Relaxed crystal structures

HgZn3Se4 (I-42m), relaxed in r2SCAN+rVV10:
{"group": "I-42m", "cell": {"a": 5.767, "c": 11.49}, "sites": [["Hg", "2a", 0, 0, 0], ["Zn", "2b", 0, 0, 0.5], ["Zn", "4d", 0, 0.5, 0.25], ["Se", "8i", 0.2657, 0.2657, 0.1318]]}

CdZn2Se3 (Cmc21), relaxed in r2SCAN+rVV10:
{"group": "Cmc2_1", "cell": {"a": 12.27, "b": 7.09, "c": 6.69}, "sites": [["Cd", "4a", 0, 0.1729, 0.5], ["Zn", "8b", 0.1696, 0.3365, 0.0011], ["Se", "8b", 0.177, 0.3434, 0.3669], ["Se", "4a", 0, 0.1864, 0.8949]]}
